Relaxed crystal structures

Re2Pt (Pnma), relaxed in r2SCAN:
{"group": "Pnma", "cell": {"a": 4.804, "b": 4.406, "c": 8.306}, "sites": [["Re", "4c", 0.33, 0.25, -0.0018], ["Pt", "4c", 0.3392, 0.25, 0.3338], ["Re", "4c", 0.3275, 0.25, 0.6656]]}

WIrPt (Pnma), relaxed in r2SCAN:
{"group": "Pnma", "cell": {"a": 4.839, "b": 4.459, "c": 8.282}, "sites": [["W", "4c", 0.3208, 0.25, -0.0024], ["Pt", "4c", 0.3331, 0.25, 0.332], ["Ir", "4c", 0.3262, 0.25, 0.6652]]}

RhIrPt (Pnma), relaxed in r2SCAN:
{"group": "Pnma", "cell": {"a": 7.74, "b": 2.73, "c": 8.173}, "sites": [["Pt", "4c", 0.1288, 0.25, 0.0844], ["Ir", "4c", 0.1214, 0.25, 0.4181], ["Rh", "4c", 0.123, 0.25, 0.7487]]}

WIrPt (Pnma), relaxed in r2SCAN:
{"group": "Pnma", "cell": {"a": 5.516, "b": 3.881, "c": 8.405}, "sites": [["W", "4c", 0.1221, 0.25, 0.082], ["Pt", "4c", 0.1208, 0.25, 0.4117], ["Ir", "4c", 0.1245, 0.25, 0.7659]]}

WRhPt (Pnma), relaxed in r2SCAN:
{"group": "Pnma", "cell": {"a": 5.489, "b": 3.881, "c": 8.293}, "sites": [["Rh", "4c", 0.1233, 0.25, 0.0867], ["Pt", "4c", 0.1272, 0.25, 0.4139], ["W", "4c", 0.1237, 0.25, 0.7535]]}

ReRhPt (Pnma), relaxed in r2SCAN:
{"group": "Pnma", "cell": {"a": 5.431, "b": 3.885, "c": 8.155}, "sites": [["Rh", "4c", 0.1234, 0.25, 0.0867], ["Pt", "4c", 0.1264, 0.25, 0.4133], ["Re", "4c", 0.124, 0.25, 0.7543]]}

ReRhPt (Pnma), relaxed in LDA:
{"group": "Pnma", "cell": {"a": 5.384, "b": 3.843, "c": 8.076}, "sites": [["Rh", "4c", 0.1238, 0.25, 0.0864], ["Pt", "4c", 0.1264, 0.25, 0.4132], ["Re", "4c", 0.1241, 0.25, 0.7537]]}

ReRhPt (Pnma), relaxed in r2SCAN:
{"group": "Pnma", "cell": {"a": 4.749, "b": 4.423, "c": 8.207}, "sites": [["Re", "4c", 0.3339, 0.25, -0.0013], ["Pt", "4c", 0.3315, 0.25, 0.336], ["Rh", "4c", 0.329, 0.25, 0.665]]}

ReRhPt (I4mm), relaxed in r2SCAN:
{"group": "I4mm", "cell": {"a": 2.723, "c": 11.715}, "sites": [["Re", "2a", 0, 0, 0], ["Rh", "2a", 0, 0, 0.3469], ["Pt", "2a", 0, 0, 0.6663]]}

ReRhPt (Imm2), relaxed in r2SCAN:
{"group": "Imm2", "cell": {"a": 2.718, "b": 3.872, "c": 8.183}, "sites": [["Re", "2a", 0, 0, 0], ["Rh", "2a", 0, 0, 0.3437], ["Pt", "2a", 0, 0, 0.6693]]}
